Relaxed structures from a DFT study of Rh(acac)3 adsorbed on hydroxylated α-Al2O3(0001), with 15.3 bridging OH per nm²

They can include metastable forms and reference structures, such as a clean host or a free molecule. Learned potentials proposed many of the starting structures, and made any amorphous part.

The free adsorbate (C15H21O6Rh), relaxed in r2SCAN+rVV10:
43
C15H21O6Rh
Rh 0 0 -0.001
C 2.739 -0.734 -3.16
C 1.898 0.009 -2.161
O 1.2 -0.744 -1.413
C 1.948 1.408 -2.13
C 1.242 2.26 -1.273
C 1.429 3.747 -1.397
O 0.424 1.917 -0.363
H 3.317 -0.065 -3.793
H 3.415 -1.406 -2.629
H 2.093 -1.356 -3.782
H 2.604 1.882 -2.846
H 2.148 4.01 -2.168
H 1.759 4.149 -0.438
H 0.466 4.209 -1.623
C 2.731 0.1 3.249
C 1.451 0.23 2.471
O 1.559 -0.084 1.245
C 0.293 0.664 3.127
C -0.979 0.84 2.569
C -2.104 1.321 3.442
O -1.314 0.638 1.36
H 2.614 0.39 4.29
H 3.076 -0.934 3.197
H 3.5 0.718 2.782
H 0.392 0.887 4.18
H -2.493 2.257 3.04
H -1.792 1.471 4.473
H -2.919 0.596 3.41
C -1.512 -3.933 0.513
C -1.362 -2.532 -0.009
O -0.408 -1.883 0.523
C -2.241 -2.072 -0.997
C -2.25 -0.808 -1.599
C -3.282 -0.499 -2.646
O -1.458 0.156 -1.355
H -0.588 -4.484 0.329
H -2.345 -4.459 0.052
H -1.656 -3.901 1.594
H -2.995 -2.769 -1.332
H -3.881 0.352 -2.317
H -2.781 -0.201 -3.568
H -3.935 -1.346 -2.845

A slab (Al49C15H42O90Rh), relaxed in r2SCAN+rVV10 with the first 35 atoms held:
197
Lattice="12.5758 0 0 -6.2879 10.891 0 0 0 31" pbc="T T F"
Al 0.001 0 5
Al 8.085 1.556 5
Al 3.594 3.112 5
Al -0.897 4.668 5
Al 7.187 6.224 5
Al 2.696 7.78 5
Al -1.796 9.335 5
O 11.002 0.59 5.137
O 1.299 1.069 5.137
O 3.871 1.453 5.137
O 6.511 2.146 5.137
O 9.383 2.625 5.137
O -0.621 3.009 5.137
O 2.019 3.702 5.137
O 4.892 4.181 5.137
O 7.464 4.565 5.137
O -2.472 5.258 5.137
O 0.401 5.737 5.137
O 2.972 6.121 5.137
O 5.612 6.814 5.137
O -4.091 7.293 5.137
O -1.519 7.677 5.137
O 1.121 8.369 5.137
O 3.994 8.848 5.137
O 6.565 9.233 5.137
O -3.37 9.925 5.137
O -0.498 10.404 5.137
O 2.074 10.789 5.137
Al 5.391 1.038 6.002
Al 0.899 2.594 6.002
Al 8.984 4.149 6.002
Al 4.492 5.705 6.002
Al 0.001 7.261 6.002
Al -4.49 8.817 6.002
Al 3.594 10.373 6.002
Al 2.694 0.52 6.281
Al 10.781 2.075 6.281
Al 6.289 3.63 6.28
Al 1.797 5.187 6.282
Al -2.694 6.742 6.279
Al 5.39 8.299 6.282
Al 0.9 9.854 6.28
O 4.274 0.066 7.279
O 6.79 0.558 7.276
O 9.601 0.931 7.28
O -0.217 1.623 7.281
O 2.297 2.118 7.279
O 5.108 2.49 7.277
O 7.871 3.174 7.28
O 10.382 3.67 7.276
O 0.614 4.046 7.278
O 3.376 4.734 7.283
O 5.889 5.226 7.277
O 8.697 5.601 7.277
O -1.115 6.292 7.278
O 1.399 6.783 7.278
O 4.208 7.155 7.282
O 6.97 7.844 7.281
O -3.095 8.339 7.28
O -0.284 8.712 7.279
O 2.481 9.4 7.282
O 4.995 9.893 7.281
O -4.776 10.267 7.281
Al 8.089 1.55 8.15
Al -0.896 4.669 8.149
Al 7.184 6.221 8.146
Al -1.797 9.337 8.146
Al 0.002 0.003 8.158
Al 3.594 3.111 8.155
Al 2.695 7.777 8.152
Al 5.388 1.04 8.607
Al 0.896 2.599 8.615
Al 8.984 4.144 8.607
Al 4.484 5.704 8.614
Al -0.004 7.264 8.613
Al -4.493 8.82 8.608
Al 3.599 10.37 8.614
O -2.288 5.149 9.449
O 8.366 0.116 9.466
O 11.193 0.467 9.475
O 1.111 0.964 9.461
O 3.873 1.686 9.454
O 6.7 2.027 9.464
O 9.202 2.515 9.468
O -0.623 3.237 9.466
O 2.196 3.599 9.477
O 4.705 4.075 9.466
O 7.459 4.776 9.456
O 0.211 5.639 9.464
O 2.968 6.344 9.472
O 5.796 6.693 9.471
O 8.29 7.186 9.471
O -1.535 7.908 9.461
O 1.308 8.258 9.468
O 3.815 8.741 9.471
O 6.572 9.442 9.474
O -3.192 9.82 9.474
O -0.679 10.298 9.456
Al 2.7 0.55 10.391
Al 10.792 2.068 10.391
Al 6.288 3.611 10.379
Al 1.784 5.189 10.411
Al -2.7 6.745 10.368
Al 5.4 8.29 10.39
Al 0.901 9.849 10.386
Al 0.012 0.007 10.738
Al 8.074 1.567 10.721
Al 3.576 3.147 10.731
Al -0.934 4.7 10.715
Al 7.162 6.198 10.716
Al 2.682 7.794 10.72
Al -1.811 9.372 10.71
O 8.725 5.783 11.54
O -0.285 8.87 11.547
O 4.09 0.003 11.606
O 6.939 0.44 11.6
H 4.839 0.622 11.632
O 9.613 1.092 11.576
O -0.413 1.548 11.609
O 2.437 2.03 11.575
H 0.339 2.164 11.617
O 5.118 2.645 11.56
O 7.67 3.089 11.629
O 10.514 3.565 11.602
H 8.437 3.687 11.628
O 0.588 4.261 11.603
O 3.17 4.663 11.639
O 6.034 5.082 11.6
O -1.351 6.235 11.602
O 1.548 6.686 11.619
O 4.224 7.324 11.577
O -2.997 8.285 11.624
O 2.287 9.322 11.623
O 5.181 9.764 11.627
H 3.03 9.95 11.639
O -4.738 10.565 11.642
H 3.913 5.288 11.659
H -0.598 6.846 11.662
O 6.764 7.711 11.651
H 7.609 8.179 11.652
H -4.308 9.741 11.888
H 7.296 0.166 12.447
H 2.693 1.651 12.418
H 6.416 4.79 12.429
H 9.046 5.79 12.443
H 9.78 1.374 12.476
H 5.28 2.882 12.473
H -1.696 3.342 12.462
H 0.622 4.614 12.496
H 1.897 6.397 12.466
H 4.369 7.61 12.478
H -2.633 7.966 12.458
H -0.164 9.047 12.479
H 5.596 9.5 12.452
H 0.626 1.947 13.704
H 7.23 6.592 13.661
H 1.468 9.23 13.659
H 1.717 3.337 13.794
H 7.589 4.908 14.096
H -0.018 9.951 14.341
C 1.068 2.687 14.377
C 7.423 5.91 14.496
C 0.917 9.441 14.587
O -0.14 4.689 14.718
O -2.82 5.915 14.771
O -0.426 7.542 14.892
H 1.657 2.143 15.12
C -0.008 3.468 15.07
H 6.544 5.909 15.139
H 1.533 10.099 15.198
C 8.65 6.333 15.253
C 0.612 8.154 15.299
Rh -1.151 5.968 15.916
C -0.781 2.791 16.025
H -0.583 1.731 16.121
C 1.495 7.739 16.306
C -4.098 7.147 16.378
H 2.355 8.371 16.477
H 7.464 7.455 16.594
C -1.747 3.325 16.877
O -2.044 4.556 17.006
O 0.415 5.783 17.134
C 1.382 6.609 17.118
O -1.876 7.293 17.218
C -3.105 7.618 17.238
H 8.983 2.5 17.538
H 10.351 1.373 17.676
C 10.045 2.412 17.777
H 2.918 5.328 17.838
C 2.472 6.29 18.102
H 3.248 7.051 18.117
H -2.917 9.526 18.157
C -3.462 8.594 18.323
H -4.528 8.804 18.352
H 10.169 2.732 18.813
H 2.041 6.183 19.098
H -3.137 8.199 19.286

A slab (Al49C15H42O90Rh), relaxed in r2SCAN+rVV10 with the first 35 atoms held:
197
Lattice="12.5758 0 0 -6.2879 10.891 0 0 0 31" pbc="T T F"
Al 0.001 0 5
Al 8.085 1.556 5
Al 3.594 3.112 5
Al -0.897 4.668 5
Al 7.187 6.224 5
Al 2.696 7.78 5
Al -1.796 9.335 5
O 11.002 0.59 5.137
O 1.299 1.069 5.137
O 3.871 1.453 5.137
O 6.511 2.146 5.137
O 9.383 2.625 5.137
O -0.621 3.009 5.137
O 2.019 3.702 5.137
O 4.892 4.181 5.137
O 7.464 4.565 5.137
O -2.472 5.258 5.137
O 0.401 5.737 5.137
O 2.972 6.121 5.137
O 5.612 6.814 5.137
O -4.091 7.293 5.137
O -1.519 7.677 5.137
O 1.121 8.369 5.137
O 3.994 8.848 5.137
O 6.565 9.233 5.137
O -3.37 9.925 5.137
O -0.498 10.404 5.137
O 2.074 10.789 5.137
Al 5.391 1.038 6.002
Al 0.899 2.594 6.002
Al 8.984 4.149 6.002
Al 4.492 5.705 6.002
Al 0.001 7.261 6.002
Al -4.49 8.817 6.002
Al 3.594 10.373 6.002
Al 2.695 0.52 6.281
Al 10.78 2.075 6.281
Al 6.288 3.631 6.281
Al 1.797 5.186 6.281
Al -2.694 6.742 6.281
Al 5.391 8.298 6.28
Al 0.899 9.854 6.281
O 4.275 0.065 7.281
O 6.789 0.559 7.279
O 9.597 0.933 7.28
O -0.217 1.621 7.281
O 2.297 2.114 7.276
O 5.105 2.488 7.28
O 7.867 3.177 7.282
O 10.38 3.671 7.278
O 0.613 4.045 7.278
O 3.378 4.733 7.277
O 5.892 5.227 7.277
O 8.7 5.6 7.28
O -1.115 6.288 7.283
O 1.398 6.782 7.279
O 4.209 7.157 7.277
O 6.971 7.845 7.28
O -3.092 8.339 7.279
O -0.283 8.712 7.279
O 2.479 9.4 7.281
O 4.992 9.895 7.279
O -4.774 10.268 7.278
Al 0.003 0 8.149
Al 8.085 1.555 8.149
Al -1.794 9.334 8.15
Al 3.592 3.112 8.151
Al -0.898 4.664 8.155
Al 7.188 6.222 8.151
Al 2.697 7.776 8.151
Al 5.382 1.04 8.611
Al 0.896 2.595 8.613
Al 8.98 4.151 8.613
Al 4.489 5.704 8.61
Al -0.001 7.259 8.612
Al -4.491 8.818 8.611
Al 3.591 10.373 8.61
O 8.363 0.121 9.466
O 11.181 0.476 9.473
O 1.111 0.963 9.466
O 3.863 1.675 9.467
O 6.691 2.033 9.471
O 9.196 2.522 9.469
O -0.628 3.23 9.46
O 2.206 3.593 9.457
O 4.706 4.076 9.462
O 7.461 4.787 9.466
O -2.289 5.143 9.472
O 0.213 5.628 9.47
O 2.973 6.345 9.457
O 5.798 6.7 9.466
O 8.299 7.187 9.466
O -1.52 7.901 9.463
O 1.304 8.258 9.47
O 3.807 8.743 9.465
O 6.566 9.455 9.462
O -3.191 9.814 9.472
O -0.683 10.3 9.465
Al 2.689 0.52 10.408
Al 10.781 2.076 10.388
Al 6.284 3.63 10.391
Al 1.8 5.185 10.389
Al -2.694 6.74 10.384
Al 5.392 8.294 10.378
Al 0.901 9.851 10.385
Al 12.556 0.014 10.714
Al 8.06 1.578 10.716
Al 3.564 3.131 10.719
Al -0.911 4.686 10.732
Al 7.165 6.242 10.723
Al 2.679 7.798 10.722
Al -1.82 9.356 10.716
O 6.945 0.439 11.612
H 4.811 0.63 11.581
O 9.595 1.115 11.591
O -0.422 1.538 11.619
O 2.429 2.014 11.604
H 0.343 2.139 11.641
O 5.106 2.659 11.564
O 7.661 3.096 11.633
O -2.031 3.556 11.629
O 0.631 4.219 11.559
O 3.174 4.654 11.622
O 6.039 5.112 11.612
H 3.929 5.266 11.648
O 8.707 5.766 11.57
O -1.32 6.22 11.619
O 1.558 6.668 11.598
H -0.571 6.84 11.621
O 4.221 7.319 11.561
O 6.767 7.765 11.629
O -2.946 8.227 11.608
O -0.28 8.88 11.573
O 2.275 9.319 11.635
O 5.145 9.768 11.603
O -4.777 10.447 11.592
O -2.211 10.884 11.615
H 8.409 3.717 11.651
H 7.523 8.377 11.654
H 3.03 9.931 11.662
H 7.371 0.147 12.422
H -1.611 3.279 12.447
H 6.428 4.824 12.441
H 1.944 6.34 12.413
H -2.553 7.946 12.437
H 5.57 9.449 12.403
H 9.694 1.492 12.466
H 2.711 1.84 12.508
H 5.207 2.938 12.474
H 0.869 4.22 12.489
H 8.872 6.03 12.475
H 4.391 7.556 12.472
H -0.129 9.177 12.47
H -4.647 10.761 12.489
H 11.378 0.43 13.468
H 5.103 0.715 13.538
H -0.073 5.966 13.589
H 0.894 7.311 14.243
H 5.897 2.066 14.34
C 11.293 0.192 14.531
C 5.404 1.106 14.511
C 0.407 6.364 14.48
H 5.531 10.138 14.696
H 10.245 0.07 14.803
O 1.181 4.159 14.767
O 3.337 2.133 14.915
H 6.118 0.423 14.971
O 0.63 1.415 15.046
C 1.355 5.379 15.103
H -0.375 6.569 15.219
C -0.604 1.268 15.32
C 4.189 1.295 15.367
Rh 1.77 2.711 16.05
C 2.296 5.863 16.02
H 2.381 6.939 16.089
H 10.179 1.756 16.33
C 11.228 2.006 16.252
C 4.087 0.541 16.543
H -1.388 10.748 16.743
C 3.105 5.117 16.881
C -0.884 3.007 17.108
O 3.051 3.86 17.069
O 0.313 3.428 17.208
H 5.13 5.461 17.426
C 3.047 0.559 17.474
O 2.033 1.324 17.453
H 4.101 6.897 17.599
C 4.139 5.817 17.717
H 9.712 3.32 17.921
H -1.819 4.759 17.876
C -1.846 3.681 18.046
H -4.095 9.864 18.605
H -2.317 9.884 18.644
C -3.211 10.503 18.64
H 3.998 5.554 18.766
H -1.523 3.51 19.074
H 3.023 0.183 19.568

A slab (Al49C15H42O90Rh), relaxed in r2SCAN+rVV10 with the first 35 atoms held:
197
Lattice="12.5758 0 0 -6.2879 10.891 0 0 0 31" pbc="T T F"
Al 0.001 0 5
Al 8.085 1.556 5
Al 3.594 3.112 5
Al -0.897 4.668 5
Al 7.187 6.224 5
Al 2.696 7.78 5
Al -1.796 9.335 5
O 11.002 0.59 5.137
O 1.299 1.069 5.137
O 3.871 1.453 5.137
O 6.511 2.146 5.137
O 9.383 2.625 5.137
O -0.621 3.009 5.137
O 2.019 3.702 5.137
O 4.892 4.181 5.137
O 7.464 4.565 5.137
O -2.472 5.258 5.137
O 0.401 5.737 5.137
O 2.972 6.121 5.137
O 5.612 6.814 5.137
O -4.091 7.293 5.137
O -1.519 7.677 5.137
O 1.121 8.369 5.137
O 3.994 8.848 5.137
O 6.565 9.233 5.137
O -3.37 9.925 5.137
O -0.498 10.404 5.137
O 2.074 10.789 5.137
Al 5.391 1.038 6.002
Al 0.899 2.594 6.002
Al 8.984 4.149 6.002
Al 4.492 5.705 6.002
Al 0.001 7.261 6.002
Al -4.49 8.817 6.002
Al 3.594 10.373 6.002
Al 2.696 0.519 6.281
Al 10.78 2.075 6.281
Al 6.288 3.631 6.281
Al 1.797 5.186 6.281
Al -2.694 6.742 6.281
Al 5.391 8.298 6.28
Al 0.899 9.854 6.28
O 4.275 0.066 7.281
O 6.789 0.559 7.278
O 9.598 0.934 7.279
O -0.217 1.621 7.281
O 2.297 2.115 7.277
O 5.105 2.488 7.28
O 7.868 3.178 7.281
O 10.381 3.671 7.278
O 0.614 4.044 7.278
O 3.378 4.733 7.28
O 5.891 5.227 7.279
O 8.699 5.601 7.28
O -1.115 6.289 7.281
O 1.399 6.782 7.278
O 4.209 7.157 7.278
O 6.97 7.844 7.281
O -3.092 8.338 7.279
O -0.284 8.712 7.278
O 2.48 9.401 7.279
O 4.993 9.895 7.278
O -4.774 10.268 7.278
Al 8.085 1.555 8.149
Al 2.696 7.778 8.148
Al -1.795 9.335 8.149
Al -6.285 10.89 8.148
Al 3.592 3.11 8.152
Al -0.898 4.666 8.153
Al 7.188 6.222 8.152
Al 5.384 1.04 8.612
Al 0.896 2.594 8.612
Al 8.98 4.152 8.613
Al 4.489 5.703 8.61
Al -0.002 7.261 8.611
Al -4.491 8.817 8.612
Al 3.592 10.374 8.609
O 8.364 0.121 9.463
O 11.183 0.477 9.47
O 1.112 0.962 9.466
O 3.863 1.675 9.466
O 6.694 2.033 9.468
O 9.197 2.522 9.467
O -0.625 3.232 9.463
O 2.204 3.591 9.462
O 4.707 4.074 9.466
O 7.461 4.788 9.467
O -2.289 5.145 9.472
O 0.212 5.629 9.465
O 2.971 6.346 9.461
O 5.795 6.7 9.469
O 8.298 7.187 9.468
O -1.521 7.901 9.462
O 1.307 8.262 9.46
O 3.808 8.744 9.464
O 6.566 9.455 9.462
O -3.19 9.813 9.471
O -0.684 10.3 9.462
Al 2.689 0.518 10.403
Al 10.782 2.076 10.385
Al 6.287 3.628 10.392
Al 1.798 5.186 10.384
Al -2.693 6.742 10.389
Al 5.391 8.295 10.381
Al 0.901 9.854 10.38
Al 12.556 0.015 10.715
Al 8.063 1.577 10.717
Al 3.569 3.126 10.723
Al -0.916 4.689 10.729
Al 7.165 6.242 10.725
Al 2.674 7.801 10.717
Al -1.817 9.357 10.717
O 6.943 0.442 11.605
H 4.806 0.635 11.611
O 9.601 1.108 11.581
O -0.418 1.542 11.617
O 2.435 2.009 11.608
H 0.346 2.146 11.639
O 5.111 2.651 11.567
O 7.663 3.095 11.631
O -2.037 3.554 11.62
O 0.63 4.214 11.561
O 3.181 4.662 11.612
O 6.037 5.111 11.611
H 3.937 5.274 11.611
O 8.706 5.768 11.572
O -1.321 6.213 11.629
O 1.527 6.679 11.578
H -0.564 6.824 11.638
O 4.212 7.321 11.568
O 6.762 7.765 11.63
O -2.942 8.229 11.611
O -0.274 8.879 11.56
O 2.273 9.319 11.632
O 5.143 9.772 11.603
O -4.776 10.445 11.589
O -2.214 10.884 11.613
H 8.411 3.716 11.651
H 7.516 8.38 11.656
H 3.026 9.933 11.66
H 7.346 0.147 12.425
H -1.629 3.276 12.444
H 6.415 4.823 12.444
H 1.835 6.426 12.449
H -2.551 7.944 12.44
H 5.561 9.47 12.413
H 9.716 1.443 12.47
H 2.735 1.786 12.495
H 5.256 2.866 12.488
H 0.838 4.34 12.487
H 8.873 6.028 12.477
H 4.375 7.589 12.471
H -0.083 9.111 12.468
H -4.639 10.731 12.494
H 11.555 0.582 13.524
H -1.219 10.637 13.563
H 2.983 5.455 13.669
H 6.11 0.777 14.529
C 11.392 0.25 14.553
H 1.552 5.955 14.592
H 5.437 10.101 14.618
C -0.822 10.787 14.572
C 2.624 5.754 14.662
H 10.332 0.294 14.8
H -0.243 9.92 14.889
H 3.14 6.655 14.989
O 0.901 1.056 15.21
O 3.69 1.253 15.229
O 2.148 3.567 15.303
C 4.31 0.169 15.485
C -0.345 1.077 15.479
C 2.848 4.593 15.584
Rh 2.234 1.916 16.43
C -0.966 1.781 16.518
H -1.668 9.252 16.535
C -2.293 10.133 16.486
H 10.533 1.703 16.569
C 3.788 4.717 16.614
H 4.297 5.667 16.685
C -3.33 10.211 17.422
C -0.352 2.561 17.503
O 2.142 0.283 17.573
C 4.14 3.749 17.561
O 3.647 2.583 17.672
O 0.896 2.745 17.656
H -2.822 8.273 18.239
H -4.554 8.676 18.24
H 10.311 3.099 18.358
C -3.547 9.072 18.379
C -1.203 3.264 18.523
H 5.997 3.328 18.51
H -0.991 4.334 18.491
H 5.61 5.064 18.45
C 5.197 4.066 18.581
H -3.487 9.446 19.402
H -0.93 2.913 19.52
H 4.768 3.978 19.581

A slab (Al49C15H42O90Rh), relaxed in r2SCAN+rVV10 with the first 35 atoms held:
197
Lattice="12.5758 0 0 -6.2879 10.891 0 0 0 31" pbc="T T F"
Al 0.001 0 5
Al 8.085 1.556 5
Al 3.594 3.112 5
Al -0.897 4.668 5
Al 7.187 6.224 5
Al 2.696 7.78 5
Al -1.796 9.335 5
O 11.002 0.59 5.137
O 1.299 1.069 5.137
O 3.871 1.453 5.137
O 6.511 2.146 5.137
O 9.383 2.625 5.137
O -0.621 3.009 5.137
O 2.019 3.702 5.137
O 4.892 4.181 5.137
O 7.464 4.565 5.137
O -2.472 5.258 5.137
O 0.401 5.737 5.137
O 2.972 6.121 5.137
O 5.612 6.814 5.137
O -4.091 7.293 5.137
O -1.519 7.677 5.137
O 1.121 8.369 5.137
O 3.994 8.848 5.137
O 6.565 9.233 5.137
O -3.37 9.925 5.137
O -0.498 10.404 5.137
O 2.074 10.789 5.137
Al 5.391 1.038 6.002
Al 0.899 2.594 6.002
Al 8.984 4.149 6.002
Al 4.492 5.705 6.002
Al 0.001 7.261 6.002
Al -4.49 8.817 6.002
Al 3.594 10.373 6.002
Al 2.695 0.519 6.28
Al 10.78 2.075 6.281
Al 6.289 3.631 6.28
Al 1.797 5.187 6.281
Al -2.694 6.742 6.281
Al 5.39 8.299 6.282
Al 0.899 9.854 6.28
O 4.275 0.065 7.278
O 6.789 0.559 7.276
O 9.598 0.933 7.279
O -0.217 1.622 7.281
O 2.297 2.116 7.277
O 5.107 2.489 7.277
O 7.87 3.177 7.28
O 10.383 3.671 7.279
O 0.615 4.045 7.28
O 3.376 4.733 7.28
O 5.891 5.226 7.277
O 8.7 5.6 7.279
O -1.114 6.288 7.282
O 1.399 6.782 7.28
O 4.207 7.156 7.279
O 6.97 7.845 7.28
O -3.092 8.338 7.277
O -0.283 8.712 7.279
O 2.478 9.4 7.282
O 4.992 9.894 7.279
O -4.775 10.268 7.279
Al 3.594 3.111 8.148
Al 7.186 6.222 8.15
Al -1.795 9.334 8.146
Al 0.001 0 8.153
Al 8.087 1.554 8.15
Al -0.896 4.666 8.153
Al 2.696 7.777 8.154
Al 5.389 1.04 8.608
Al 0.896 2.596 8.612
Al 8.981 4.15 8.612
Al 4.488 5.707 8.613
Al -0.002 7.261 8.613
Al -4.497 8.817 8.61
Al 3.592 10.371 8.613
O 8.361 0.121 9.463
O 11.185 0.479 9.47
O 1.111 0.966 9.465
O 3.866 1.675 9.457
O 6.699 2.033 9.463
O 9.199 2.521 9.468
O -0.621 3.233 9.467
O 2.202 3.59 9.472
O 4.705 4.074 9.461
O 7.461 4.787 9.463
O -2.287 5.145 9.47
O 0.215 5.633 9.473
O 2.969 6.342 9.468
O 5.796 6.702 9.464
O 8.3 7.186 9.464
O -1.522 7.9 9.463
O 1.302 8.255 9.474
O 3.807 8.739 9.468
O 6.561 9.456 9.466
O -3.188 9.813 9.464
O -0.685 10.302 9.462
Al 2.694 0.519 10.38
Al 10.782 2.074 10.39
Al 6.291 3.628 10.385
Al 1.799 5.186 10.398
Al -2.695 6.739 10.387
Al 5.389 8.294 10.398
Al 0.898 9.853 10.383
Al 12.552 0.017 10.726
Al 8.065 1.578 10.721
Al 3.575 3.129 10.714
Al -0.919 4.689 10.726
Al 7.163 6.238 10.719
Al 2.68 7.794 10.728
Al -1.824 9.354 10.711
O 5.122 2.64 11.541
O 6.941 0.444 11.615
H 4.823 0.601 11.634
O 9.604 1.102 11.57
O -0.42 1.54 11.633
O 2.455 1.999 11.613
O 7.656 3.095 11.63
O -2.042 3.555 11.614
O 0.622 4.215 11.579
O 3.179 4.649 11.629
O 6.025 5.115 11.595
H 3.93 5.268 11.647
O 8.705 5.764 11.566
O -1.32 6.212 11.632
O 1.557 6.669 11.625
O 4.219 7.327 11.576
O 6.777 7.768 11.613
O -2.944 8.223 11.611
H 7.529 8.384 11.586
O -0.288 8.89 11.571
O 2.28 9.328 11.615
O 5.134 9.781 11.604
H 3.041 9.936 11.635
O -4.762 10.437 11.557
O -2.218 10.876 11.626
H 0.332 2.155 11.656
H 8.402 3.717 11.661
H -0.566 6.826 11.655
H 7.353 0.161 12.436
H 2.862 1.697 12.428
H 5.333 2.844 12.45
H -1.645 3.269 12.44
H -2.535 7.928 12.428
H 9.771 1.357 12.477
H 0.78 4.494 12.481
H 6.34 4.878 12.47
H 8.866 6.009 12.476
H 1.946 6.411 12.466
H 4.388 7.502 12.504
H -0.191 9.226 12.461
H 5.443 9.506 12.471
H -4.596 10.691 12.464
H 3.79 3.652 13.646
H 7.513 8.691 13.614
H 1.418 8.926 13.556
H 5.268 3.196 14.521
H 0.384 7.879 14.52
H -5.604 10.111 14.511
C 4.187 3.331 14.616
C 0.976 8.796 14.552
C -5.061 9.165 14.599
H 0.335 9.642 14.801
H 3.729 2.387 14.907
H -4.036 9.359 14.909
O 2.815 7.599 15.31
O 5.548 8.119 15.281
O 4.576 5.493 15.381
C 2.105 8.636 15.521
C 3.916 4.428 15.601
C 6.782 8.274 15.557
Rh 4.331 7.119 16.516
C 2.308 9.602 16.514
H 1.606 10.423 16.532
H 2.522 3.232 16.647
C 2.982 4.209 16.621
C 7.484 7.693 16.62
H -4.039 7.926 16.681
C 3.323 9.63 17.478
C 2.588 5.111 17.615
C 6.976 6.84 17.606
O 5.767 6.473 17.743
O 4.232 8.759 17.65
O 3.008 6.301 17.767
H 10.652 0.379 18.347
H 8.891 0.621 18.267
C 3.391 10.783 18.44
H 1.22 3.67 18.47
H -3.641 6.601 18.495
C 1.574 4.684 18.639
H 7.862 5.187 18.61
H 0.73 5.375 18.616
C 7.907 6.277 18.642
H 3.319 10.402 19.46
H 2.019 4.754 19.633
H 7.567 6.582 19.633
